Relaxed crystal structures

Cd2Be3Se5 (C2), relaxed in r2SCAN+rVV10:
{"group": "C2", "cell": {"a": 12.076, "b": 5.559, "c": 8.582, "beta": 133.35}, "sites": [["Be", "2a", 0, 0, 0], ["Be", "4c", 0.8904, 0.4913, 0.1859], ["Cd", "4c", 0.3021, 0.4976, 0.3926], ["Se", "4c", 0.0676, 0.2445, 0.2592], ["Se", "2b", 0, 0.6679, 0.5], ["Se", "4c", 0.1852, 0.7749, 0.0637]]}

Cd2Be3Se4S (P21), relaxed in r2SCAN+rVV10:
{"group": "P2_1", "cell": {"a": 6.518, "b": 6.365, "c": 10.288, "beta": 108.53}, "sites": [["Cd", "2a", 0.9224, 0.0323, 0.6972], ["Cd", "2a", 0.5304, 0.01, 0.8941], ["Be", "2a", 0.13, 0.0109, 0.1175], ["Be", "2a", 0.7454, 0.011, 0.3125], ["Be", "2a", 0.3243, 0.0054, 0.4812], ["S", "2a", 0.9394, 0.4298, 0.6991], ["Se", "2a", 0.5313, 0.4206, 0.8721], ["Se", "2a", 0.0835, 0.3553, 0.0733], ["Se", "2a", 0.7313, 0.3607, 0.3362], ["Se", "2a", 0.3589, 0.3618, 0.5192]]}

Mg2Cd8Be10Se15S5 (Pc), relaxed in r2SCAN+rVV10:
{"group": "Pc", "cell": {"a": 14.785, "b": 7.895, "c": 14.418, "beta": 91.98}, "sites": [["Mg", "2a", 0.0408, 0.3854, 0.9799], ["Cd", "2a", 0.4338, 0.375, 0.7802], ["Cd", "2a", 0.8393, 0.3713, 0.5821], ["Cd", "2a", 0.2347, 0.3728, 0.3771], ["Cd", "2a", 0.6318, 0.3617, 0.1834], ["Cd", "2a", 0.0686, 0.1361, 0.2119], ["Mg", "2a", 0.457, 0.129, 0.0219], ["Cd", "2a", 0.8678, 0.1331, 0.8192], ["Cd", "2a", 0.2639, 0.1178, 0.609], ["Cd", "2a", 0.6633, 0.1261, 0.4199], ["Be", "2a", 0.0261, 0.8678, 0.9832], ["Be", "2a", 0.4312, 0.8835, 0.7799], ["Be", "2a", 0.8319, 0.8716, 0.5865], ["Be", "2a", 0.2268, 0.8621, 0.3865], ["Be", "2a", 0.6243, 0.8847, 0.184], ["Be", "2a", 0.0803, 0.6151, 0.2168], ["Be", "2a", 0.4695, 0.6248, 0.0115], ["Be", "2a", 0.8761, 0.6268, 0.8221], ["Be", "2a", 0.2647, 0.6303, 0.6077], ["Be", "2a", 0.6689, 0.6258, 0.4139], ["Se", "2a", 0.0902, 0.845, 0.1269], ["Se", "2a", 0.4864, 0.859, 0.9272], ["Se", "2a", 0.8931, 0.8491, 0.7305], ["S", "2a", 0.2905, 0.8416, 0.522], ["Se", "2a", 0.6904, 0.8501, 0.325], ["S", "2a", 0.1459, 0.6466, 0.3509], ["Se", "2a", 0.548, 0.6505, 0.1462], ["S", "2a", 0.9511, 0.647, 0.9504], ["Se", "2a", 0.3466, 0.6573, 0.742], ["Se", "2a", 0.7472, 0.6497, 0.5491], ["S", "2a", 0.1249, 0.405, 0.1335], ["Se", "2a", 0.521, 0.3935, 0.9419], ["Se", "2a", 0.9301, 0.4087, 0.7413], ["Se", "2a", 0.322, 0.4019, 0.5368], ["Se", "2a", 0.7247, 0.4008, 0.3411], ["Se", "2a", 0.1365, 0.095, 0.3817], ["S", "2a", 0.5327, 0.094, 0.1782], ["Se", "2a", 0.9441, 0.1093, 0.986], ["Se", "2a", 0.3338, 0.102, 0.7795], ["Se", "2a", 0.7396, 0.0951, 0.585]]}

Cd2Be3Se4S (Cmc21), relaxed in r2SCAN+rVV10:
{"group": "Cmc2_1", "cell": {"a": 19.224, "b": 6.742, "c": 6.28}, "sites": [["Be", "4a", 0, 0.3628, 0], ["Cd", "8b", 0.1037, 0.8214, -0.0206], ["Be", "8b", 0.2024, 0.3361, -0.0231], ["S", "4a", 0, 0.3677, 0.3372], ["Se", "8b", 0.0982, 0.7955, 0.3971], ["Se", "8b", 0.2153, 0.3596, 0.3343]]}

Cd2Be3Se4S (P1), relaxed in r2SCAN+rVV10:
{"group": "P1", "cell": {"a": 10.224, "b": 6.716, "c": 6.283, "alpha": 90.09, "beta": 90.19, "gamma": 109.56}, "sites": [["Cd", "1a", 0.218, 0.932, 0.99], ["Cd", "1a", 0.7793, 0.711, 0.9879], ["Cd", "1a", 0.7855, 0.0677, 0.4878], ["Cd", "1a", 0.2035, 0.2771, 0.4884], ["Be", "1a", -0.0068, 0.3454, 0.0131], ["Be", "1a", -0.0043, 0.6339, 0.4924], ["Be", "1a", 0.4001, 0.5487, 0.9809], ["Be", "1a", 0.5817, 0.1188, 0.9814], ["Be", "1a", 0.5885, 0.4548, 0.4841], ["Be", "1a", 0.4022, 0.8604, 0.5019], ["S", "1a", -0.0053, 0.3563, 0.346], ["S", "1a", 0.4275, 0.8513, 0.8431], ["Se", "1a", -0.0025, 0.6355, 0.8473], ["Se", "1a", 0.196, 0.8889, 0.4057], ["Se", "1a", 0.797, 0.6899, 0.4031], ["Se", "1a", 0.7923, 0.0999, 0.9047], ["Se", "1a", 0.193, 0.3016, 0.9056], ["Se", "1a", 0.4256, 0.5727, 0.3433], ["Se", "1a", 0.5624, 0.1359, 0.3434], ["Se", "1a", 0.5577, 0.4164, 0.8409]]}

Cd2Be3Se4S (P1), relaxed in r2SCAN+rVV10:
{"group": "P1", "cell": {"a": 11.976, "b": 13.47, "c": 12.566, "alpha": 90.02, "beta": 121.7, "gamma": 106.4}, "sites": [["Cd", "1a", 0.22, 0.468, 0.601], ["Cd", "1a", 0.7866, 0.3626, 0.3862], ["Cd", "1a", 0.2088, 0.9648, 0.5945], ["Cd", "1a", 0.2086, 0.464, 0.0948], ["Cd", "1a", 0.2066, 0.9632, 0.0936], ["Cd", "1a", 0.7913, 0.8579, 0.3857], ["Cd", "1a", 0.7933, 0.3601, 0.8844], ["Cd", "1a", 0.7904, 0.8585, 0.8855], ["Cd", "1a", 0.7925, 0.0389, 0.1367], ["Cd", "1a", 0.791, 0.5383, 0.1353], ["Cd", "1a", 0.7908, 0.037, 0.6362], ["Cd", "1a", 0.7934, 0.5388, 0.6368], ["Cd", "1a", 0.206, 0.1421, 0.3436], ["Cd", "1a", 0.2061, 0.642, 0.3431], ["Cd", "1a", 0.2099, 0.1425, 0.8454], ["Cd", "1a", 0.2072, 0.642, 0.8441], ["Be", "1a", 1.0001, 0.1772, 0.5048], ["Be", "1a", 0, 0.6829, 0.5007], ["Be", "1a", -0.0004, 0.1815, -0.0011], ["Be", "1a", -0.0024, 0.682, -0.0006], ["Be", "1a", 0.0005, 0.3212, 0.2433], ["Be", "1a", -0.0006, 0.8197, 0.2504], ["Be", "1a", 0.0005, 0.3193, 0.7505], ["Be", "1a", -0.0007, 0.8195, 0.7503], ["Be", "1a", 0.4067, 0.2775, 0.6895], ["Be", "1a", 0.4045, 0.7708, 0.691], ["Be", "1a", 0.4042, 0.2703, 0.1925], ["Be", "1a", 0.4032, 0.7701, 0.1906], ["Be", "1a", 0.5884, 0.5619, 0.7799], ["Be", "1a", 0.5944, 0.0688, 0.7865], ["Be", "1a", 0.5934, 0.568, 0.2869], ["Be", "1a", 0.5951, 0.068, 0.2867], ["Be", "1a", 0.5948, 0.2316, 0.5372], ["Be", "1a", 0.5941, 0.731, 0.5364], ["Be", "1a", 0.5951, 0.2326, 0.0359], ["Be", "1a", 0.5941, 0.7311, 0.0354], ["Be", "1a", 0.4068, 0.4337, 0.4502], ["Be", "1a", 0.4044, 0.9341, 0.441], ["Be", "1a", 0.4052, 0.4343, 0.9425], ["Be", "1a", 0.4043, 0.9342, 0.9413], ["S", "1a", -0.0004, 0.1843, 0.1669], ["S", "1a", -0.0012, 0.6847, 0.1686], ["S", "1a", 1, 0.1828, 0.6717], ["S", "1a", 0.0003, 0.685, 0.6692], ["S", "1a", 0.0007, 0.818, 0.4197], ["S", "1a", 0.001, 0.3173, 0.9193], ["S", "1a", -0.0014, 0.817, 0.9185], ["S", "1a", 0.4319, 0.429, 0.6336], ["Se", "1a", 0.0011, 0.3201, 0.4208], ["Se", "1a", 0.1996, 0.4486, 0.2989], ["Se", "1a", 0.1959, 0.9479, 0.297], ["Se", "1a", 0.1976, 0.448, 0.7979], ["Se", "1a", 0.1961, 0.9478, 0.7969], ["Se", "1a", 0.8031, 0.3504, 0.0979], ["Se", "1a", 0.8028, 0.8496, 0.1006], ["Se", "1a", 0.8034, 0.3495, 0.6021], ["Se", "1a", 0.8026, 0.8487, 0.6002], ["Se", "1a", 0.8029, 0.0524, 0.351], ["Se", "1a", 0.8018, 0.5563, 0.3495], ["Se", "1a", 0.8019, 0.0535, 0.8501], ["Se", "1a", 0.8005, 0.5535, 0.8488], ["Se", "1a", 0.1985, 0.1539, 0.5487], ["Se", "1a", 0.1969, 0.6531, 0.5472], ["Se", "1a", 0.1965, 0.1521, 0.0473], ["Se", "1a", 0.1942, 0.6519, 0.0462], ["Se", "1a", 0.4302, 0.2887, 0.385], ["Se", "1a", 0.4296, 0.7881, 0.3824], ["Se", "1a", 0.4308, 0.2899, 0.8817], ["Se", "1a", 0.43, 0.7885, 0.8825], ["Se", "1a", 0.5693, 0.0733, 0.4523], ["Se", "1a", 0.5688, 0.5723, 0.454], ["Se", "1a", 0.5693, 0.0736, 0.9526], ["Se", "1a", 0.568, 0.5724, 0.9501], ["Se", "1a", 0.5682, 0.2148, 0.7018], ["Se", "1a", 0.5671, 0.7114, 0.7011], ["Se", "1a", 0.5683, 0.2136, 0.2016], ["Se", "1a", 0.5671, 0.7128, 0.201], ["Se", "1a", 0.4308, 0.9293, 0.6329], ["Se", "1a", 0.4305, 0.4284, 0.1336], ["Se", "1a", 0.4296, 0.9288, 0.1326]]}
